Relaxed crystal structures

BaI2·2H2O (C2/c), relaxed in HSE06:
{"group": "C2/c", "cell": {"a": 11.206, "b": 7.64, "c": 8.705, "beta": 112.89}, "sites": [["Ba", "4e", 0, 0.0988, 0.25], ["O", "8f", 0.0058, 0.2171, 0.9418], ["H", "8f", 0.0685, 0.2894, 0.6217], ["H", "8f", 0.08, 0.29, 0.953], ["I", "8f", 0.2104, 0.4798, 0.3498]]}

Ba2Zn2ClF7 (P21/m), relaxed in HSE06:
{"group": "P2_1/m", "cell": {"a": 7.758, "b": 5.816, "c": 8.965, "beta": 106.93}, "sites": [["Ba", "2e", 0.1642, 0.25, 0.4113], ["Ba", "2e", 0.1954, 0.25, 0.926], ["Zn", "2e", 0.6716, 0.25, 0.2646], ["Zn", "2e", 0.6823, 0.25, 0.8273], ["Cl", "2e", 0.6187, 0.25, 0.5297], ["F", "2e", 0.7541, 0.25, 0.0668], ["F", "4f", 0.13, 0.5076, 0.1603], ["F", "4f", 0.1398, 0.5024, 0.6553], ["F", "4f", 0.4934, 0.0024, 0.1709]]}

Ba(BrO3)2 (Fdd2), relaxed in HSE06:
{"group": "Fdd2", "cell": {"a": 12.33, "b": 13.613, "c": 7.93}, "sites": [["Ba", "8a", 0, 0, 0], ["Br", "16b", 0.0554, 0.2302, 0.6895], ["O", "16b", 0.0163, 0.3682, 0.2338], ["O", "16b", 0.0391, 0.1932, 0.1226], ["O", "16b", 0.1232, 0.201, 0.5196]]}
